Relaxed structures from a DFT study of AlMe2(OiPr) adsorbed on bare bixbyite In2O3(111)

They can include metastable forms and reference structures, such as a clean host or a free molecule. Learned potentials proposed many of the starting structures, and made any amorphous part.

A slab (AlC5H13In48O73), relaxed in r2SCAN+rVV10 with the first 40 atoms held:
140
Lattice="14.3236 0 0 -7.1618 12.4046 0 0 0 32" pbc="T T F"
O -0.072 6.263 5
O 1.769 9.211 5
O -1.705 9.331 5
O 3.417 6.011 5.369
O -3.668 6.436 5.37
O 0.243 12.359 5.369
O 10.505 0.03 5.508
O 8.788 2.981 5.468
O 1.933 3.287 5.507
O 5.347 3.3 5.468
O 7.343 6.12 5.468
O 9.039 9.083 5.508
In -0.003 8.268 5.784
In 6.966 1.944 5.857
In 9.152 5.06 5.857
In 5.36 5.396 5.857
In -1.804 5.543 5.966
In 3.259 8.071 5.965
In -1.462 11.191 5.966
In 10.611 2.016 6.104
In 3.6 2.203 6.105
In 1.517 5.307 6.093
In 7.268 8.181 6.105
In -3.327 8.433 6.094
In 1.802 11.065 6.093
In 0.326 2.225 6.333
In -5.4 11.005 6.333
In 5.066 11.575 6.333
O 1.904 0.682 6.372
O 12.775 1.308 6.37
O 6.798 10.41 6.373
O 5.116 0.781 6.595
O 11.085 4.04 6.595
O 5.277 7.579 6.595
O -0.346 4.232 6.854
O 3.665 9.989 6.854
O -3.326 10.585 6.854
O 1.596 7.308 7.069
O -1.633 7.364 7.07
O 0.03 10.133 7.069
O 7.225 2.208 7.948
O 5.457 5.05 7.956
O 8.811 5.154 7.957
O 10.523 1.815 8.232
O 3.466 2.382 8.229
O 7.484 8.202 8.235
O 1.93 4.876 8.369
O -3.924 8.292 8.362
O 1.979 11.638 8.371
O 0.308 1.989 8.471
O -5.599 11.142 8.463
O 5.27 11.673 8.474
In 5.344 1.291 8.743
In 2.043 0.824 8.833
In 12.582 1.357 8.833
In 10.533 3.988 8.754
In 5.601 7.119 8.759
In 6.85 10.218 8.808
In 0.002 4.139 8.979
In 7.164 4.132 8.969
In -3.59 10.335 8.968
In 3.561 10.322 8.988
In 1.746 6.922 9.13
In -2.052 7.44 9.114
In 0.3 10.452 9.125
In 8.717 1.145 9.177
In 3.794 4.274 9.171
In 8.972 6.976 9.19
O -0.314 6.281 9.484
O 1.882 8.997 9.52
O -1.593 9.527 9.458
O -1.931 3.398 9.586
O 5.182 9.03 9.585
O -3.258 12.377 9.579
O 6.823 0.086 9.683
O 10.851 5.882 9.714
O 3.813 6.44 9.732
O 5.52 3.106 9.977
O 8.87 3.22 9.984
O 7.107 6.069 9.98
O 1.622 0.898 10.884
O 12.714 0.95 10.883
O 7.151 10.546 10.858
O 0.345 4.043 11.107
O -3.851 10.088 11.088
O 3.488 10.633 11.137
O 9.049 0.684 11.323
O 3.229 4.16 11.306
O 9.206 7.48 11.355
O 1.572 6.976 11.536
O 0.303 10.321 11.456
In -0.318 6.055 11.617
O -1.899 7.591 11.585
In -1.784 9.675 11.594
In 2.021 9.135 11.703
In 7.034 0.094 11.806
In 10.725 6.063 11.844
In 5.397 9.628 11.794
In -1.528 2.962 11.856
In 3.667 6.145 11.85
In -3.848 12.237 11.859
In 11.05 0.182 11.985
In 1.791 2.713 11.994
In 8.626 9.473 11.984
In 8.965 2.862 12.081
In 5.17 3.173 12.077
In 7.352 6.31 12.079
In 14.322 -0.001 12.164
O -1.93 4.985 12.443
O -1.898 11.596 12.441
O 6.984 2.132 12.478
O 8.976 4.96 12.477
O 5.542 5.248 12.451
O 3.937 8.16 12.454
O 3.657 1.822 12.603
O 10.901 2.243 12.592
O 6.915 8.31 12.567
O 5.394 11.448 12.945
O 0.056 2 12.953
O -5.469 11.334 12.953
H 1.652 11.673 13.645
H 2.25 5.547 13.888
O 1.993 9.039 13.926
H -0.475 10.297 14.038
Al 3.485 8.03 14.203
C 2.976 6.101 14.504
C 1.989 11.349 14.64
H 3.818 5.435 14.712
H 3.082 11.369 14.659
C -0.042 9.87 14.947
C 1.471 9.946 14.908
H -0.367 8.833 15.05
H 5.072 9.796 15.161
H 1.612 12.066 15.372
H 2.44 6.2 15.46
C 4.718 8.813 15.49
H 5.607 8.185 15.601
H -0.437 10.441 15.789
H 1.863 9.621 15.881
H 4.294 8.939 16.491

A slab (AlC5H13In48O73), relaxed in r2SCAN+rVV10 with the first 40 atoms held:
140
Lattice="14.3236 0 0 -7.1618 12.4046 0 0 0 32" pbc="T T F"
O -0.072 6.263 5
O 1.769 9.211 5
O -1.705 9.331 5
O 3.417 6.011 5.369
O -3.668 6.436 5.37
O 0.243 12.359 5.369
O 10.505 0.03 5.508
O 8.788 2.981 5.468
O 1.933 3.287 5.507
O 5.347 3.3 5.468
O 7.343 6.12 5.468
O 9.039 9.083 5.508
In -0.003 8.268 5.784
In 6.966 1.944 5.857
In 9.152 5.06 5.857
In 5.36 5.396 5.857
In -1.804 5.543 5.966
In 3.259 8.071 5.965
In -1.462 11.191 5.966
In 10.611 2.016 6.104
In 3.6 2.203 6.105
In 1.517 5.307 6.093
In 7.268 8.181 6.105
In -3.327 8.433 6.094
In 1.802 11.065 6.093
In 0.326 2.225 6.333
In -5.4 11.005 6.333
In 5.066 11.575 6.333
O 1.904 0.682 6.372
O 12.775 1.308 6.37
O 6.798 10.41 6.373
O 5.116 0.781 6.595
O 11.085 4.04 6.595
O 5.277 7.579 6.595
O -0.346 4.232 6.854
O 3.665 9.989 6.854
O -3.326 10.585 6.854
O 1.596 7.308 7.069
O -1.633 7.364 7.07
O 0.03 10.133 7.069
O 7.224 2.193 7.954
O 5.461 5.053 7.955
O 8.807 5.155 7.955
O 10.515 1.811 8.231
O 3.469 2.382 8.237
O 7.493 8.205 8.231
O 1.932 4.865 8.365
O -3.91 8.301 8.372
O 1.976 11.641 8.369
O 0.304 1.983 8.467
O -5.599 11.158 8.476
O 5.278 11.678 8.468
In 10.521 3.99 8.747
In 5.344 1.288 8.755
In 12.576 1.357 8.814
In 5.604 7.126 8.754
In 6.852 10.217 8.816
In 2.034 0.844 8.878
In 0.006 4.127 8.975
In 7.166 4.133 8.967
In -3.586 10.342 8.978
In 3.575 10.331 8.972
In 1.738 6.904 9.119
In -2.041 7.44 9.123
In 0.305 10.453 9.119
In 8.713 1.14 9.19
In 3.802 4.284 9.176
In 8.974 6.981 9.188
O -0.311 6.262 9.495
O 1.874 8.991 9.479
O -1.572 9.534 9.483
O -1.943 3.398 9.561
O 5.185 9.033 9.575
O -3.271 12.388 9.601
O 6.821 0.061 9.712
O 10.848 5.884 9.707
O 3.804 6.469 9.705
O 5.536 3.109 9.974
O 8.87 3.216 9.985
O 7.108 6.073 9.982
O 1.602 0.979 10.945
O 12.736 0.965 10.872
O 7.134 10.532 10.865
O 0.316 3.974 11.096
O -3.837 10.093 11.099
O 3.492 10.677 11.091
O 9.042 0.68 11.342
O 3.281 4.235 11.292
O 9.206 7.494 11.348
In -0.309 6.01 11.637
O 1.548 6.947 11.565
O -1.895 7.578 11.582
In 2.089 9.089 11.613
In -1.764 9.661 11.62
O 0.362 10.258 11.575
In 7.053 0.082 11.844
In -1.575 2.972 11.792
In 10.723 6.079 11.836
In 3.715 6.245 11.843
In 5.354 9.596 11.846
In -3.832 12.258 11.866
In 11.059 0.187 11.973
In 8.628 9.482 11.982
In 1.853 2.822 12.059
In 8.958 2.874 12.086
In 5.198 3.217 12.072
In 7.363 6.327 12.085
In 7.157 12.376 12.12
O -1.948 4.974 12.413
O 3.814 8.234 12.439
O -1.877 11.582 12.446
O 6.991 2.144 12.483
O 8.982 4.972 12.469
O 5.551 5.29 12.476
O 3.714 1.831 12.556
O 10.895 2.246 12.566
O 6.92 8.318 12.576
O -5.465 11.351 12.936
O 5.393 11.456 12.932
O -0.06 1.956 13.027
H 2.827 5.325 13.837
O 1.457 3.817 13.976
C 2.354 4.701 14.629
Al 0.256 2.575 14.704
H 3.907 3.201 14.694
H -1.635 4.354 14.886
H 0.802 6.162 14.986
H 2.164 0.921 15.274
C 3.464 3.957 15.349
H 12.142 2.793 15.471
C -1.322 3.473 15.454
C 1.591 5.645 15.538
C 1.225 1.226 15.748
H 4.24 4.65 15.68
H 0.625 0.316 15.858
H 2.262 6.388 15.972
H 3.064 3.432 16.218
H 1.12 5.086 16.35
H -1.158 3.791 16.489
H 1.468 1.561 16.763

A slab (AlC5H13In48O73), relaxed in r2SCAN+rVV10 with the first 40 atoms held:
140
Lattice="14.3236 0 0 -7.1618 12.4046 0 0 0 32" pbc="T T F"
O -0.072 6.263 5
O 1.769 9.211 5
O -1.705 9.331 5
O 3.417 6.011 5.369
O -3.668 6.436 5.37
O 0.243 12.359 5.369
O 10.505 0.03 5.508
O 8.788 2.981 5.468
O 1.933 3.287 5.507
O 5.347 3.3 5.468
O 7.343 6.12 5.468
O 9.039 9.083 5.508
In -0.003 8.268 5.784
In 6.966 1.944 5.857
In 9.152 5.06 5.857
In 5.36 5.396 5.857
In -1.804 5.543 5.966
In 3.259 8.071 5.965
In -1.462 11.191 5.966
In 10.611 2.016 6.104
In 3.6 2.203 6.105
In 1.517 5.307 6.093
In 7.268 8.181 6.105
In -3.327 8.433 6.094
In 1.802 11.065 6.093
In 0.326 2.225 6.333
In -5.4 11.005 6.333
In 5.066 11.575 6.333
O 1.904 0.682 6.372
O 12.775 1.308 6.37
O 6.798 10.41 6.373
O 5.116 0.781 6.595
O 11.085 4.04 6.595
O 5.277 7.579 6.595
O -0.346 4.232 6.854
O 3.665 9.989 6.854
O -3.326 10.585 6.854
O 1.596 7.308 7.069
O -1.633 7.364 7.07
O 0.03 10.133 7.069
O 8.794 5.152 7.949
O 7.216 2.2 7.956
O 5.45 5.054 7.958
O 10.521 1.812 8.23
O 3.473 2.38 8.236
O 7.486 8.205 8.233
O 1.938 4.86 8.363
O -3.913 8.297 8.371
O 1.97 11.642 8.37
O 0.307 1.984 8.464
O -5.588 11.134 8.473
O 5.28 11.679 8.471
In 10.527 3.982 8.746
In 2.045 0.823 8.813
In 5.352 1.293 8.759
In 12.582 1.359 8.835
In 5.599 7.127 8.754
In 6.852 10.218 8.831
In 0.001 4.127 8.968
In 7.158 4.138 8.97
In -3.567 10.329 8.984
In 3.573 10.338 8.977
In 1.74 6.907 9.113
In -2.047 7.432 9.123
In 0.294 10.459 9.129
In 8.719 1.149 9.178
In 3.791 4.282 9.192
In 8.969 6.976 9.181
O -0.297 6.26 9.456
O 1.878 8.991 9.479
O -1.575 9.536 9.501
O -1.934 3.397 9.582
O 5.179 9.033 9.584
O -3.252 12.378 9.589
O 6.83 0.085 9.735
O 10.829 5.863 9.691
O 3.799 6.456 9.716
O 5.509 3.122 9.983
O 8.866 3.225 9.981
O 7.096 6.072 9.986
O 1.612 0.919 10.862
O 12.727 0.959 10.887
O 7.136 10.539 10.881
O 0.344 4.025 11.09
O -3.798 10.111 11.129
O 3.485 10.684 11.104
O 9.093 0.714 11.318
O 9.204 7.497 11.329
O 3.236 4.233 11.359
O -1.932 7.505 11.443
O 0.337 10.289 11.512
In -0.332 6.022 11.593
O 1.53 6.968 11.587
In 2.074 9.104 11.612
In -1.76 9.591 11.668
In 10.724 6.051 11.819
In 3.705 6.258 11.845
In -3.874 12.261 11.804
In 7.148 0.101 11.854
In -1.518 2.959 11.864
In 5.354 9.604 11.855
In 11.07 0.197 11.996
In 1.801 2.733 11.986
In 8.632 9.482 11.982
In 8.981 2.89 12.082
In 5.177 3.212 12.082
In 7.357 6.334 12.083
In 14.319 0.001 12.164
O 3.804 8.243 12.441
O 6.998 2.169 12.46
O -1.932 4.971 12.461
O 8.98 4.982 12.481
O 5.535 5.294 12.478
O -1.876 11.707 12.486
O 3.666 1.832 12.566
O 10.911 2.26 12.602
O 6.923 8.321 12.588
O -5.458 11.351 12.942
O 0.075 2.003 12.955
O 5.395 11.455 12.953
H -3.899 8.132 13.649
O -1.646 9.515 13.854
H 1.154 11.453 13.934
H -1.568 7.495 14.147
Al -1.565 11.303 14.236
C -2.001 8.374 14.642
C 0.34 11.857 14.556
H 7.653 0.533 14.657
C -3.513 8.217 14.674
H -3.984 9.088 15.136
H -3.934 11.713 15.13
H -3.808 7.319 15.222
H 4.281 0.657 15.508
C -2.922 11.968 15.465
H 0.564 11.447 15.551
C -1.404 8.501 16.031
H -0.323 8.633 15.972
H -2.817 11.61 16.493
H -1.608 7.604 16.618
H -1.835 9.356 16.556

A slab (AlC5H13In48O73), relaxed in r2SCAN+rVV10 with the first 40 atoms held:
140
Lattice="14.3236 0 0 -7.1618 12.4046 0 0 0 32" pbc="T T F"
O -0.072 6.263 5
O 1.769 9.211 5
O -1.705 9.331 5
O 3.417 6.011 5.369
O -3.668 6.436 5.37
O 0.243 12.359 5.369
O 10.505 0.03 5.508
O 8.788 2.981 5.468
O 1.933 3.287 5.507
O 5.347 3.3 5.468
O 7.343 6.12 5.468
O 9.039 9.083 5.508
In -0.003 8.268 5.784
In 6.966 1.944 5.857
In 9.152 5.06 5.857
In 5.36 5.396 5.857
In -1.804 5.543 5.966
In 3.259 8.071 5.965
In -1.462 11.191 5.966
In 10.611 2.016 6.104
In 3.6 2.203 6.105
In 1.517 5.307 6.093
In 7.268 8.181 6.105
In -3.327 8.433 6.094
In 1.802 11.065 6.093
In 0.326 2.225 6.333
In -5.4 11.005 6.333
In 5.066 11.575 6.333
O 1.904 0.682 6.372
O 12.775 1.308 6.37
O 6.798 10.41 6.373
O 5.116 0.781 6.595
O 11.085 4.04 6.595
O 5.277 7.579 6.595
O -0.346 4.232 6.854
O 3.665 9.989 6.854
O -3.326 10.585 6.854
O 1.596 7.308 7.069
O -1.633 7.364 7.07
O 0.03 10.133 7.069
O 7.233 2.208 7.957
O 5.457 5.051 7.976
O 8.798 5.152 7.967
O 10.516 1.815 8.227
O 3.473 2.38 8.25
O 7.486 8.196 8.258
O 1.931 4.872 8.384
O -3.926 8.304 8.438
O 1.969 11.641 8.372
O 0.315 1.983 8.501
O -5.581 11.136 8.492
O 5.295 11.674 8.485
In 5.391 1.317 8.715
In 10.528 3.992 8.748
In 2.048 0.827 8.786
In 12.563 1.383 8.759
In 5.606 7.117 8.77
In 6.862 10.219 8.794
In 7.161 4.138 8.995
In -0.004 4.153 8.974
In -3.571 10.328 8.969
In 3.564 10.34 8.965
In 1.746 6.918 9.112
In -2.045 7.434 9.121
In 0.289 10.457 9.116
In 8.718 1.143 9.174
In 3.794 4.285 9.197
In 8.956 6.934 9.195
O -0.303 6.295 9.523
O 1.866 9.002 9.511
O -3.213 12.382 9.516
O -1.933 3.41 9.585
O 5.216 9.061 9.619
O -1.602 9.546 9.554
O 6.824 0.064 9.742
O 10.86 5.879 9.728
O 3.805 6.474 9.737
O 5.518 3.101 10.006
O 8.874 3.202 9.979
O 7.088 6.057 10.062
O 12.641 0.978 10.817
O 1.693 0.774 10.946
O 7.232 10.559 10.934
O 0.341 4.012 11.104
O 3.471 10.695 11.103
O -3.883 10.27 11.242
O 9.069 0.694 11.335
O 3.244 4.208 11.354
O 9.165 7.404 11.361
In 3.609 0.002 11.634
O 1.562 6.948 11.636
O -1.937 7.583 11.636
O 0.364 10.265 11.64
In -0.308 6.045 11.655
In 2.073 9.081 11.651
In -1.733 9.651 11.695
In -1.548 2.987 11.837
In 8.674 9.34 11.813
In 5.286 9.631 11.778
In 7.115 0.074 11.871
In 14.193 0.08 11.924
In 10.758 6.036 11.86
In 3.704 6.249 11.866
In 11.033 0.193 12.005
In 1.805 2.728 11.977
In 8.993 2.825 12.072
In 5.203 3.221 12.106
In 7.396 6.168 12.208
O 9.069 4.879 12.441
O 6.998 2.135 12.509
O -1.896 4.973 12.496
O 5.507 5.275 12.549
O 3.82 8.251 12.469
O -1.833 11.598 12.507
O 3.674 1.847 12.618
O 10.934 2.225 12.636
O 6.797 8.313 12.583
O 0.069 1.941 12.899
O 5.448 11.458 12.906
O 8.624 9.579 13.966
Al 7.212 8.466 14.316
O 7.806 6.801 14.38
H -4.163 10.906 14.379
H 7.779 4.117 14.66
H 10.041 5.263 14.728
C -5.168 10.655 14.733
H -5.807 11.543 14.664
H 5.668 10.12 15.447
C 7.478 4.706 15.529
H 6.398 4.854 15.485
C 8.199 6.039 15.53
H 10.195 6.864 15.493
C 9.71 5.886 15.562
C 6.046 9.128 15.714
H -5.097 10.367 15.784
H 5.18 8.476 15.854
H 7.721 4.136 16.428
H 7.881 6.607 16.416
H 10.031 5.412 16.491
H 6.541 9.219 16.686
